Relaxed structures: amorphous Si61H39 at 2.115 g/cm³

A learned potential made each cell by melting and quenching, and DFT then relaxed it at 0 K.

A cell of the glass, at a fixed density (H54Si84), relaxed in r2SCAN+rVV10:
138
Lattice="12.3747 0 0 0 12.3747 0 0 0 12.3747" pbc="T T T"
H 0.04 9.281 0.009
Si 1.154 3.951 0.114
Si 7.679 0.29 0.247
Si 4.471 2.085 0.225
H 12.091 3.68 0.219
H 3.539 4.345 0.429
H 10.139 0.72 0.553
Si 6.033 5.917 0.695
Si 11.27 12.135 0.655
Si 2.294 7.266 0.841
H 1.279 10.557 0.855
Si 4.249 10.718 0.983
H 2.043 0.46 1.166
H 6.776 4.733 1.213
Si 3.804 5.566 1.258
H 9.051 5.804 1.346
H 10.242 9.235 1.442
H 1.561 4.213 1.512
Si 6.777 7.971 1.493
H 0.516 2.291 1.574
H 6.711 2.596 1.632
H 11.967 5.548 1.582
Si 0.696 0.83 1.672
H 8.24 8.039 1.72
H 11.743 7.919 1.869
Si 7.867 1.747 2.039
Si 0.304 6.782 2.013
Si 9.851 2.984 2.221
Si 3.402 8.866 2.195
Si 10.621 10.48 2.157
Si 4.017 2.002 2.426
H 2.65 2.574 2.38
Si 9.065 5.175 2.706
H 7.656 10.221 2.817
Si 4.069 12.107 2.856
H 6.34 3.587 3.259
H 9.728 8.134 3.301
Si 5.348 8.272 3.284
H 4.88 2.687 3.41
H 1.02 3.242 3.433
Si 3.301 5.391 3.54
Si 8.758 10.996 3.481
Si 6.931 4.886 3.621
H 2.88 11.629 3.633
Si 12.273 10.358 3.8
Si 0.297 0.28 3.854
Si 1.919 9.183 3.919
Si 7.751 0.664 3.994
Si 10.943 1.861 3.983
Si 1.536 6.849 3.971
Si 9.861 6.872 4.083
Si 2.174 3.494 4.34
Si 5.77 12.022 4.35
Si 5.234 6.29 4.44
H 2.954 2.27 4.581
H 1.333 0.695 4.83
H 12.101 4.722 4.961
Si 5.848 9.806 4.951
Si 9.236 1.49 5.519
Si 11.481 3.488 5.514
H 1.578 3.741 5.671
H 3.769 4.034 5.654
Si 9.127 10.219 5.657
H 3.205 1.001 5.845
Si 7.607 4.772 5.752
Si 11.315 9.553 5.755
Si 8.381 6.917 5.894
Si 11.212 7.28 5.895
Si 4.535 0.415 6.14
Si 0.89 6.454 6.13
Si 2.343 9.802 6.139
H 1.405 10.941 6.325
Si 9.407 3.631 6.452
Si 7.338 8.9 6.454
Si 5.489 7.254 6.622
H 1.036 5.109 6.683
Si 4.45 10.509 6.677
H 1.163 1.424 6.766
Si 9.536 12.106 6.92
H 11.878 10.039 7.045
Si 3.806 4.501 7.079
Si 5.985 1.77 7.307
Si 0.02 2.222 7.284
Si 6.069 4.116 7.292
H 6.318 6.343 7.466
Si 1.799 8.009 7.52
Si 9.825 7.303 7.732
H 2.58 0.1 7.756
Si 3.629 6.673 7.865
H 0.35 11.583 8.034
Si 7.728 0.528 8.111
Si 10.949 0.77 8.492
H 0.787 5.05 8.633
Si 9.244 4.054 8.738
H 0.944 8.263 8.705
Si 1.687 11.704 8.65
H 2.224 10.328 8.816
Si 0.862 3.599 8.915
Si 8.662 8.986 8.898
Si 5.163 10.348 8.886
Si 7.187 5.137 9.083
Si 4.936 1.875 9.32
Si 3.112 3.338 9.308
Si 7.395 10.939 9.292
Si 9.099 1.866 9.372
Si 10.424 5.875 9.475
H 11.599 0.074 9.632
H 11.858 5.873 9.821
Si 7.196 7.384 9.757
Si 3.725 5.495 9.893
H 0.053 10.21 10.112
Si 4.341 12.161 10.091
H 0.069 3.352 10.158
Si 5.228 8.546 10.332
H 12.317 7.832 10.514
H 3.949 7.858 10.648
Si 2.08 0.181 10.743
H 9.691 6.34 10.676
H 2.694 6.11 10.754
Si 5.762 5.168 10.905
Si 11.885 9.163 11.013
Si 6.024 2.924 11.125
H 7.724 7.129 11.134
Si 9.614 9.075 11.087
H 2.329 9.603 11.225
Si 8.192 2.181 11.421
Si 2.495 2.363 11.418
H 11.043 2.364 11.52
Si 8.004 10.677 11.565
H 11.543 11.678 11.643
H 1.232 5.217 11.709
H 2.11 7.716 11.82
H 10.207 4.636 11.878
H 9.416 7.936 12.029
Si 5.421 0.073 12.112
Si 2.285 10.77 12.147
Si 10.087 3.215 12.283
Si 6.083 9.525 12.293

A cell of the glass, at a fixed density (H54Si85), relaxed in r2SCAN+rVV10:
139
Lattice="12.4225 0 0 0 12.4225 0 0 0 12.4225" pbc="T T T"
Si 3.602 1.14 0.048
Si 8.661 0.769 0.295
H 10.09 8.544 0.365
H 9.154 3.871 0.692
Si 8.029 2.911 0.877
Si 0.202 9.359 1.013
Si 7.277 9.149 1.152
H 8.755 9.17 1.21
H 6.907 10.598 1.253
Si 1.784 0.617 1.393
H 6.525 1.07 1.351
H 4.085 3.746 1.439
H 2.056 4.344 1.382
H 6.024 5.435 1.425
Si 11.92 0.355 1.454
Si 3.605 7.449 1.586
Si 3.995 9.82 1.643
Si 9.567 6.28 1.766
Si 5.123 1.053 1.851
Si 11.437 4.815 1.886
Si 1.889 10.781 1.851
H 7.493 3.088 2.241
Si 10.978 10.671 2.168
Si 9.046 11.996 2.248
H 9.871 7.639 2.287
Si 1.4 7.746 2.338
Si 5.346 6.21 2.496
Si 4.319 3.003 2.71
Si 6.564 8.045 3.057
Si 5.041 11.449 3.05
Si 10.55 1.097 3.151
Si 0.641 5.796 3.236
Si 2.455 1.774 3.292
Si 10.282 3.384 3.341
Si 8.678 5.063 3.52
H 11.635 8.154 3.628
H 1.739 8.495 3.592
Si 7.309 11.291 3.605
H 7.668 1.913 3.693
H 7.244 4.773 3.779
H 7.787 7.67 3.811
H 7.718 9.882 3.85
Si 0.944 10.862 4.019
Si 4.656 4.763 4.123
H 3.055 0.717 4.177
Si 11.455 9.526 4.17
H 3.807 7.99 4.468
Si 2.471 5.346 4.637
Si 12.145 0.343 4.669
H 9.466 7.94 4.719
Si 5.069 8.755 4.658
H 4.92 1.547 4.809
Si 0.959 2.293 4.92
H 7.398 11.911 4.962
Si 9.616 6.51 5.096
Si 7.914 1.95 5.159
Si 11.639 3.716 5.169
Si 11.865 5.987 5.214
H 5.548 4.557 5.281
H 2.541 6.685 5.295
Si 4.422 10.896 5.275
H 8.934 0.914 5.441
H 8.502 3.256 5.551
H 1.987 4.437 5.701
H 8.722 9.962 5.657
Si 2.239 10.44 5.922
Si 5.782 1.662 6.02
H 1.81 2.351 6.138
H 7.043 4.776 6.325
H 8.967 6.367 6.423
H 6.338 6.46 6.36
Si 6.226 7.934 6.43
Si 11.498 9.547 6.513
H 3.904 4.823 6.694
Si 11.564 11.846 6.683
H 5.221 2.797 6.791
Si 8.119 9.255 6.816
Si 1.194 8.677 7.068
Si 5.41 12.068 7.084
H 1.999 0.873 7.191
H 10.259 12.283 7.232
H 8.612 1.52 7.317
Si 11.2 3.099 7.317
Si 0.353 6.511 7.259
H 10.666 1.725 7.381
H 3.613 7.037 7.519
Si 1.34 12.001 7.483
Si 7.389 4.452 7.723
H 7.163 2.999 7.861
Si 3.735 5.603 7.938
H 3.484 3.122 8.061
Si 9.982 8.696 8.081
Si 6.862 10.64 8.195
Si 9.639 4.611 8.264
Si 5.316 8.914 8.285
H 3.857 9.159 8.449
Si 10.832 6.581 8.614
Si 1.571 5.191 8.726
Si 8.457 1.333 8.769
Si 0.569 3.032 8.916
H 11.09 0.405 9.024
Si 4.327 0.45 9.002
Si 2.834 2.274 9.101
Si 5.726 5.35 9.12
H 8.968 12.392 9.063
H 7.82 7.543 9.156
Si 1.301 9.121 9.324
Si 6.372 1.473 9.676
Si 6.415 7.46 9.679
Si 1.168 11.389 9.725
H 0.01 8.54 9.817
Si 9.473 3.082 9.966
H 1.396 6.013 9.963
Si 10.022 9.951 10.094
Si 11.354 11.854 10.108
H 6.194 2.84 10.243
Si 7.727 10.51 10.374
H 2.084 11.915 10.78
Si 11.594 2.77 10.852
Si 11.095 6.445 10.936
H 8.498 3.404 11.031
Si 2.697 8.405 10.997
Si 4.615 11.985 11.137
Si 4.942 4.785 11.18
Si 3.327 3.103 11.255
Si 6.935 12.42 11.377
H 7.958 5.397 11.477
Si 6.427 8.866 11.471
H 8.456 7.711 11.585
Si 11.149 8.641 11.751
Si 4.347 9.832 11.763
Si 10.888 0.789 11.894
Si 3.412 6.428 11.904
Si 8.987 6.37 11.921
Si 12.088 4.667 12.078
H 1.633 8.668 12.055
H 6.01 4.723 12.186
Si 1.94 4.65 12.346
H 6.92 3.232 12.385

A cell of the glass, at a fixed density (H54Si84), relaxed in r2SCAN+rVV10:
138
Lattice="12.3747 0 0 0 12.3747 0 0 0 12.3747" pbc="T T T"
Si 5.149 4.541 0.04
Si 11.256 1.747 0.31
H 8.432 3.688 0.253
Si 11.734 5.751 0.339
Si 1.072 0.954 0.406
Si 7.048 3.216 0.513
Si 2.861 7.608 0.529
Si 10.27 12.054 0.467
Si 10.056 9.015 0.661
Si 6.986 12.058 0.669
Si 1.304 11.015 0.794
Si 7.844 9.883 1.069
H 10.772 2.706 1.336
Si 7.993 6.139 1.292
Si 2.139 2.642 1.527
H 9.189 12.14 1.49
Si 4.384 1.814 1.613
Si 4.069 5.906 1.577
Si 10.116 6.938 1.583
Si 11.579 10.48 1.601
Si 3.46 10.598 1.703
H 7.047 0.325 2.013
Si 0.253 4.328 1.973
H 5.499 8.164 2.137
H 8.828 1.895 2.23
H 7.798 4.96 2.176
Si 6.975 7.997 2.19
Si 6.227 2.77 2.576
Si 1.79 7.733 2.651
Si 2.101 5.43 2.783
Si 4.32 12.372 2.964
H 9.836 4.219 3.064
H 5.927 4.071 3.189
Si 1.189 1.943 3.55
Si 8.039 10.499 3.506
Si 11.558 0.765 3.593
Si 9.342 1.548 3.576
H 6.824 1.92 3.633
H 7.37 7.851 3.611
Si 3.088 9.379 3.613
H 5.592 11.88 3.559
Si 11.09 4.689 3.729
Si 4.926 6.099 3.759
H 9.116 9.503 3.825
H 6.368 5.802 3.939
Si 10.474 6.967 3.901
Si 12.331 8.297 3.922
H 3.782 3.181 4.028
H 6.757 9.928 4.009
Si 11.884 10.714 3.963
H 9.189 2.759 4.425
H 1.136 3.157 4.433
Si 3.37 4.544 4.488
Si 2.77 0.584 4.57
Si 4.535 8.11 4.821
Si 1.752 10.902 4.803
Si 8.228 12.359 4.88
H 5.885 8.608 5.134
H 6.866 0.471 5.244
H 8.495 4.927 5.413
H 5.742 3.293 5.488
Si 9.424 8.182 5.719
H 7.952 8.396 5.675
Si 11.466 1.266 5.834
Si 11.244 3.593 5.775
H 6.784 6.68 5.795
H 5.592 10.677 5.75
Si 10.617 10.226 5.95
Si 0.817 8.056 6.081
H 2.959 6.194 6.477
Si 2.874 1.751 6.623
H 8.333 1.876 6.557
Si 2.577 4.045 6.588
Si 9.354 4.628 6.615
Si 3.025 7.689 6.563
Si 9.769 12.25 6.657
Si 6.031 3.77 6.868
Si 6.302 6.061 7.038
Si 5.486 10.161 7.137
Si 1.632 11.125 7.119
Si 0.837 0.917 7.267
Si 0.409 4.43 7.255
H 5.641 8.703 7.332
H 5.759 0.92 7.351
Si 12.28 9.722 7.445
Si 8.057 2.968 7.537
Si 12.233 6.59 7.541
H 5.047 6.722 7.463
Si 9.921 6.72 7.499
H 4.945 3.348 7.769
H 3.422 4.72 7.859
H 7.591 12.282 7.971
Si 4.448 0.915 8.063
H 7.294 6.356 8.094
Si 3.704 11.079 8.25
Si 7.055 11.026 8.531
H 8.179 10.068 8.743
Si 3.018 7.805 8.91
Si 10.019 0.35 8.988
Si 12.07 1.462 9.213
H 4.577 1.76 9.271
Si 3.476 5.533 9.308
Si 12.239 3.803 9.433
Si 8.37 1.902 9.541
Si 0.81 7.452 9.492
H 6.436 4.189 9.652
Si 12.111 9.419 9.723
H 2.579 1.017 9.822
Si 9.469 6.966 9.764
H 6.322 11.369 9.78
H 7.092 1.254 9.909
H 6.196 6.568 10.051
H 8.059 6.675 10.125
H 6.582 9.049 10.21
Si 3.36 9.796 10.153
Si 5.567 5.249 10.255
Si 1.34 0.571 10.518
Si 1.797 4.564 10.548
H 8.802 2.76 10.655
Si 10.664 5.13 10.705
Si 10.12 8.994 10.719
Si 9.515 11.227 10.72
Si 1.311 10.658 10.841
H 8.043 11.32 10.83
H 5.353 1.141 10.859
H 3.495 2.165 11.138
H 9.513 4.268 11.056
H 11.042 2.419 11.375
Si 1.218 6.56 11.592
Si 6.504 8.864 11.699
H 3.792 12.058 11.844
H 6.776 2.152 11.91
Si 3.17 3.375 11.926
H 6.54 7.399 11.886
Si 4.988 0.518 12.144
H 7.881 0.522 12.206
H 7.73 5.82 12.248
Si 4.293 9.368 12.239

A cell of the glass, at a fixed density (H54Si85), relaxed in r2SCAN+rVV10:
139
Lattice="12.4225 0 0 0 12.4225 0 0 0 12.4225" pbc="T T T"
Si 0.738 1.117 0.124
Si 8.544 0.736 0.241
H 2.405 5.739 0.201
H 0.156 5.816 0.343
H 1.92 0.265 0.405
Si 6.967 6.194 0.381
H 7.116 10.562 0.374
H 3.542 11.853 0.351
Si 0.015 4.36 0.565
Si 7.061 3.786 0.731
H 4.145 7.074 0.681
Si 5.26 2.31 0.856
Si 8.052 9.514 0.85
Si 4.654 5.722 0.981
Si 6.408 0.293 1.058
H 11.84 7.202 1.317
Si 9.995 10.664 1.313
H 2.44 3.466 1.37
H 3.641 8.818 1.41
H 1.647 7.787 1.498
H 11.112 9.726 1.536
H 0.295 11.522 1.628
Si 10.445 7.073 1.826
Si 6.704 7.987 1.942
H 2.431 10.463 1.933
Si 9.919 0.444 2.041
H 0.393 9.208 2.011
Si 11.913 1.505 2.067
Si 3.505 2.856 2.226
H 1.561 5.528 2.232
H 5.061 10.555 2.171
Si 4.695 9.122 2.403
Si 1.025 10.482 2.385
Si 12.025 3.746 2.735
Si 1.667 6.921 2.689
H 2.983 12.324 2.68
Si 8.141 3.725 2.832
Si 10.092 5.044 3.039
Si 4.478 4.742 3.086
H 3.024 7.163 3.231
Si 6.826 12.418 3.338
Si 2.642 1.127 3.469
Si 8.627 1.501 3.569
Si 10.53 8.439 3.704
H 5.463 2.664 3.8
Si 7.291 7.094 3.955
Si 0.416 0.835 4.06
Si 6.53 4.88 4.123
Si 0.271 7.813 4.319
H 10.575 11.574 4.362
Si 1.097 3.952 4.534
Si 5.619 1.425 4.61
Si 9.45 6.635 4.616
Si 0.893 11.065 4.625
H 1.28 8.87 4.668
Si 9.763 10.382 4.732
Si 3.115 5.148 4.846
Si 4.242 9.147 4.764
Si 7.505 10.843 4.927
H 12.273 1.709 5.129
Si 6.473 8.827 5.346
Si 3.622 0.906 5.523
H 12.301 10.438 5.505
Si 3.034 11.022 5.585
Si 9.223 1.873 5.776
Si 3.558 7.171 5.914
Si 2.78 3.103 6.033
H 10.144 9.937 6.097
Si 12.212 4.559 6.32
Si 6.988 1.669 6.397
Si 12.313 6.853 6.351
H 1.206 0.498 6.493
Si 10.055 3.833 6.55
Si 6.632 5.028 6.452
Si 8.844 5.753 6.619
H 11.188 11.883 6.619
H 11.249 7.631 7.034
Si 6.96 11.898 7.025
H 4.379 3.221 7.17
Si 10.471 0.57 7.297
Si 5.294 6.691 7.344
Si 3.831 9.834 7.404
Si 1.886 6.724 7.476
Si 5.838 3.206 7.604
Si 6.794 8.425 7.606
Si 1.647 4.324 7.73
H 10.94 9.806 7.685
Si 1.204 0.002 7.89
H 0.69 11.035 7.899
Si 8.783 7.391 8.216
H 2.578 0.077 8.416
Si 5.222 11.296 8.512
Si 8.691 12.269 8.545
Si 9.262 3.724 8.699
Si 2.361 8.644 8.678
H 1.02 9.279 8.718
Si 10.302 9.055 8.791
Si 12.026 1.282 8.921
H 8.13 4.684 8.933
H 11.165 6.098 9.379
Si 0.48 3.373 9.475
H 3.75 4.816 9.508
Si 4.623 6.03 9.451
H 8.33 6.842 9.527
Si 6.611 9.738 9.535
Si 8.256 1.905 9.658
Si 6.018 2.47 9.752
Si 11.02 4.677 9.802
Si 8.809 10.436 9.893
H 3.281 1.089 10.043
H 0.261 7.488 9.952
Si 4.684 0.572 10.066
H 5.893 5.651 10.106
H 2.011 10.78 10.23
Si 11.891 8.653 10.406
Si 3.455 7.773 10.503
H 1.205 5.713 10.563
H 6.143 8.783 10.576
H 5.792 3.554 10.739
Si 11.848 0.051 10.927
Si 0.73 10.533 10.961
H 9.282 7.186 11.161
H 4.183 8.689 11.41
H 6.554 6.65 11.451
Si 1.383 3.112 11.588
H 2.83 3.436 11.569
Si 1.812 6.612 11.579
Si 9.815 11.568 11.607
H 11.164 8.303 11.659
Si 8.669 2.807 11.785
H 5.078 10.321 11.771
H 4.605 2.197 11.945
Si 10.356 4.36 11.985
H 8.434 8.819 12.012
Si 4.845 11.754 12.066
H 0.839 7.551 12.17
H 4.315 4.789 12.292
Si 9.28 6.386 12.407
H 1.149 10.302 12.369

A cell of the glass, at a fixed density (H54Si84), relaxed in r2SCAN+rVV10:
138
Lattice="12.3747 0 0 0 12.3747 0 0 0 12.3747" pbc="T T T"
H 10.442 5.936 0.127
Si 8.54 11.629 0.144
Si 10.83 11.686 0.098
Si 1.165 5.003 0.31
H 8.187 6.131 0.254
H 0.815 0.405 0.379
Si 11.763 9.525 0.359
Si 4.917 10.806 0.367
Si 6.964 6.937 0.484
H 9.512 7.671 0.555
Si 5.12 5.518 0.668
Si 3.576 7.295 0.663
H 6.202 11.441 0.78
H 6.761 1.859 0.893
H 0.663 9.686 1.082
Si 3.39 12.326 1.162
Si 2.33 3.241 1.261
Si 7.962 1.132 1.377
Si 9.447 2.878 1.481
Si 10.078 8.583 1.582
H 2.206 11.598 1.704
Si 1.664 6.666 1.823
Si 4.626 9.025 1.831
Si 8.332 10.034 1.827
H 11.255 5.916 1.918
H 0.586 7.684 1.86
H 6.912 4.628 2.109
Si 11.708 12.363 2.149
Si 0.778 1.857 2.323
H 5.309 2.96 2.288
Si 4.322 4.081 2.313
H 8.918 5.932 2.35
Si 6.792 8.394 2.265
H 5.928 0.982 2.631
Si 8.31 4.602 2.599
H 0.095 11.188 2.656
H 10.313 7.772 2.799
Si 11.262 3.031 2.898
Si 4.632 0.4 3.03
H 8.533 10.973 2.963
H 1.875 8.797 3.129
Si 11.491 5.302 3.241
H 1.837 4.014 3.419
H 4.954 11.385 3.459
Si 8.048 0.995 3.647
H 7.091 7.732 3.576
Si 3.247 8.961 3.676
Si 1.377 5.393 3.75
H 11.922 9.29 3.765
Si 10.341 0.691 3.939
H 7.537 2.325 4.044
H 6.466 10.655 4.146
H 6.218 5.395 4.162
H 9.328 8.989 4.248
Si 4.768 5.1 4.404
H 7.315 0.053 4.513
Si 1.559 1.407 4.451
H 9.818 11.301 4.709
H 12.247 11.213 4.76
Si 3.845 1.573 4.853
Si 8.325 4.31 4.935
Si 10.714 6.657 4.89
Si 11.785 2.085 5.02
Si 4.115 7.293 5.079
Si 12.029 8.55 5.053
H 9.464 3.379 5.167
H 1.078 8.188 5.26
Si 9.167 10.01 5.314
Si 2.973 10.411 5.432
Si 1.11 11.731 5.365
H 7.131 3.613 5.479
Si 6.931 10.453 5.539
Si 4.725 3.394 6.036
Si 1.584 5.335 6.066
Si 8.917 6.146 6.236
Si 5.712 8.582 6.201
Si 4.192 12.138 6.302
H 8.85 1.366 6.408
Si 11.752 5.556 6.617
H 2.707 9.539 6.594
Si 10.945 9.731 6.738
H 11.344 11.156 6.678
Si 11.245 3.29 6.835
Si 2.487 3.383 6.836
Si 2.852 6.96 7.017
Si 6.347 12.04 7.133
Si 7.179 7.216 7.254
H 1.873 8.028 7.34
H 4.972 9.052 7.425
Si 6.067 2.032 7.521
Si 9.37 2.182 7.553
Si 0.964 12.33 7.639
Si 6.203 5.155 7.677
Si 0.651 2.209 7.807
H 10.33 11.755 8.238
Si 10.162 5.858 8.279
Si 3.162 12.35 8.336
Si 7.681 3.49 8.388
H 2.821 9.218 8.536
H 0.171 11.489 8.57
H 0.447 8.719 8.932
Si 11.414 9.195 8.925
Si 4.296 1.906 9.03
Si 3.006 3.913 9.02
Si 7.772 8.608 9.048
Si 9.927 0.518 9.091
Si 3.44 6.178 9.132
Si 6.785 10.773 9.102
Si 3.301 10.302 9.418
H 0.381 6.532 9.494
Si 9.824 7.745 9.575
Si 0.902 3.45 9.728
Si 11.916 5.314 9.687
H 11.266 10.45 9.708
Si 5.573 5.829 9.799
H 2.486 6.904 10.017
Si 8.059 12.24 10.304
H 7.342 1.168 10.395
H 8.595 5.343 10.544
Si 8.166 3.909 10.647
Si 5.214 9.868 10.608
Si 6.376 7.815 10.749
H 0.538 9.94 10.779
Si 11.278 1.001 10.903
H 9.86 7.38 11.011
Si 1.77 10.685 11.039
H 0.741 3.034 11.145
Si 5.012 1.98 11.17
Si 1.165 0.536 11.285
Si 5.908 4.113 11.366
H 1.992 5.332 11.481
H 5.807 0.856 11.708
Si 10.153 3.014 11.67
H 3.059 7.821 11.741
H 11.902 8.508 11.653
Si 11.368 4.966 11.869
Si 2.973 1.706 12.097
H 2.314 10.158 12.312

A cell of the glass, at a fixed density (H54Si85), relaxed in r2SCAN+rVV10:
139
Lattice="12.4225 0 0 0 12.4225 0 0 0 12.4225" pbc="T T T"
Si 9.312 6.392 0.025
Si 9.071 2.688 0.072
Si 6.589 11.133 0.053
H 4.288 1.228 0.18
H 3.674 4.818 0.359
Si 0.086 7.717 0.418
Si 2.395 7.683 0.352
H 1.606 1.263 0.535
H 2.273 3.218 0.552
Si 0.965 3.883 0.69
H 6.613 1.464 0.798
Si 5.427 0.567 0.894
H 0.39 11.983 1.054
H 1.177 5.222 1.316
H 6.571 4.66 1.546
Si 11.806 11.007 1.576
Si 8.244 8.845 1.693
Si 3.161 10.6 1.705
H 12.063 1.289 1.767
H 2.875 7.702 1.773
Si 9.8 12.142 1.805
Si 6.255 7.637 1.915
Si 12.036 2.726 2.131
Si 7.769 11.024 2.089
H 2.108 1.206 2.212
Si 9.823 3.386 2.157
H 2.971 3.811 2.189
H 4.598 5.595 2.266
Si 9.317 5.619 2.267
H 1.929 9.699 2.315
H 9.857 0.914 2.671
H 7.487 2.055 2.728
Si 6.994 5.534 2.698
Si 0.198 7.531 2.751
Si 4.861 9.343 2.764
Si 2.758 0.134 3
Si 3.483 4.935 2.989
Si 5.034 0.581 3.218
Si 0.587 9.83 3.226
H 9.348 2.807 3.46
Si 9.598 8.627 3.553
H 10.503 9.818 3.552
Si 2.15 6.708 3.696
Si 10.751 6.646 3.787
Si 6.121 11.02 3.758
H 1.377 4.357 3.932
Si 6.699 2.055 4
H 11.332 1.062 4.112
Si 0.643 3.087 4.166
H 4.059 4.281 4.168
H 9.066 0.095 4.379
Si 3.895 8.076 4.399
H 1.666 2.048 4.494
Si 1.376 11.6 4.642
Si 6.654 4.33 4.663
H 4.975 7.101 4.774
H 10.781 11.302 4.978
Si 11.694 0.037 5.115
Si 8.347 0.945 5.357
H 4.67 1.95 5.382
H 5.427 4.71 5.372
Si 8.424 8.859 5.487
H 2.779 3.673 5.654
Si 8.61 4.915 5.706
Si 11.474 5.851 5.843
Si 1.263 6.392 5.805
H 7.91 7.494 5.833
Si 9.574 2.863 5.892
Si 6.704 10.335 5.918
H 4.174 12.171 5.896
Si 11.779 3.553 6.028
H 4.125 5.6 6.221
Si 3.422 9.19 6.346
Si 2.964 11.407 6.333
H 11.51 0.628 6.462
Si 2.856 4.9 6.486
Si 4.686 2.113 6.85
H 5.887 5.683 7.002
Si 10.107 9.247 7.014
H 4.965 3.542 7.149
Si 1.501 8.242 7.126
H 0.253 11.268 7.083
Si 7.757 11.985 7.163
H 3.32 1.764 7.314
H 1.035 1.421 7.432
Si 5.425 8.952 7.37
Si 12.259 9.871 7.396
H 9.511 2.822 7.517
Si 10.595 7.063 7.625
Si 0.571 2.764 7.877
Si 8.89 5.597 7.913
Si 5.619 6.737 8
Si 6.218 0.961 8.155
H 7.137 3.892 8.399
Si 2.411 4.047 8.52
H 9.817 0.808 8.565
H 4.298 6.526 8.673
Si 9.082 10.621 8.744
Si 2.787 11.596 8.655
H 9.569 4.548 8.757
H 1.971 0.371 8.999
Si 9.58 2.234 8.966
Si 7.328 2.689 9.282
Si 7.49 6.735 9.305
Si 1.532 7.69 9.344
H 10.552 10.745 9.441
Si 4.966 11.954 9.441
Si 5.876 9.83 9.458
Si 11.632 7.536 9.612
H 11.812 12.242 9.613
H 4.509 1.867 9.667
H 5.128 4.22 9.731
Si 11.675 2.756 9.773
Si 4.021 3.237 9.934
Si 8.025 8.94 9.912
Si 11.971 9.842 9.851
Si 1.906 9.905 10.035
Si 2.092 5.615 10.147
H 7.465 0.564 10.244
H 2.143 1.878 10.701
Si 11.813 0.698 10.816
Si 8.197 11.805 10.817
H 4.783 12.418 10.839
Si 0.22 4.453 11.04
Si 7.399 5.724 11.347
H 3.627 3.275 11.351
H 2.405 12.044 11.449
Si 7.101 3.423 11.482
Si 11.348 6.24 11.482
Si 1.557 0.823 11.563
Si 5.327 9.301 11.6
H 10.001 3.59 11.724
Si 3.628 5.979 11.869
Si 9.812 0.517 12.044
Si 9.183 8.707 12.019
Si 3.091 9.717 11.992
H 5.788 3.139 12.101
Si 5.687 7.065 12.158
Si 11.345 9.644 12.154
